Computed properties of CsLaTi2O6 (C2/m)

CsLaTi2O6 was built from KLaTi2O6 (C2/m; itself a constructed crystal) by replacing K by Cs.

Method
Our DFT code relaxed the cell in HSE06, with our DFT code's soft PAW datasets, plane waves to 420 eV, Gaussian smearing of 0.02 eV. That geometry also served for PBEsol+U (Quantum ESPRESSO; U = 2.5 eV on Ti 3d with ortho-atomic projectors). A copy was also relaxed with r2SCAN (our DFT code).

Computing times, on virtual CPUs of a shared AMD EPYC server
Method | k-points | One run
HSE06 (our DFT code) | 5×5×4 | 59 s on 2 CPUs
HSE06 (VASP) | 3×3×3 | not given
r2SCAN (our DFT code) | 5×5×4 | 39 s on 1 CPU
PBEsol+U (Quantum ESPRESSO) | 5×5×4 | not given
SCAN (VASP) | 5×5×4 | not given
LMBJ (VASP) | 5×5×4 | not given
DD-RSH-CAM (VASP) | 3×3×3 | not given
HSE06+BSE (VASP) | 5×5×4 | not given
One run is the wall time to compute the 10-atom cell from scratch, at fixed geometry with those k-points, plus any analysis of its bands, orbitals and charges, which differs between methods. One run of DD-RSH-CAM (VASP) leaves out the run for its permittivity. Semilocal runs correct the energies, forces and stresses of HSE06 (VASP) for a coarse k-mesh, and a single run's time leaves them out. The time of a method with +BSE in its name includes its semilocal bands and screening, but not the run whose gap it borrows.

A machine-learned potential finds that this structure, once disturbed, distorts and gains at least 10 meV per atom.

Structure
data_CsLaTi2O6
_symmetry_space_group_name_H-M 'C2/m'
_symmetry_Int_Tables_number 12
_cell_length_a 11.807
_cell_length_b 5.508
_cell_length_c 5.792
_cell_angle_alpha 90
_cell_angle_beta 112.48
_cell_angle_gamma 90
loop_
_atom_site_label
_atom_site_fract_x
_atom_site_fract_y
_atom_site_fract_z
O1 0.6286 0 0.2427
O2 0.3446 0.2411 0.1935
Cs1 0 0 0
Ti1 0.7252 0 0.081
La1 0 0.5 0.5

Cs has 4 O at 2.87 Å; La has 6 O at 2.41 to 2.50 Å; Ti has 5 O at 1.73 to 1.99 Å.

Properties
Band gap (eV): HSE06 gives 5.10, r2SCAN gives 3.86, PBEsol+U gives 3.73
Formation energy (eV/atom): HSE06 gives −3.080, r2SCAN gives −3.201
Volume per atom (Å³): HSE06 gives 17.40, r2SCAN gives 17.49

In HSE06 the gap is direct; the valence edge is mainly O p; the conduction edge is mainly Ti d. The hybrid DD-RSH-CAM in the program VASP disagrees on the band gap, giving 6.81 eV.

Stability
At 0 K, PBEsol in our DFT code finds it unstable, with imaginary vibration at the zone centre (down to 27i cm⁻¹).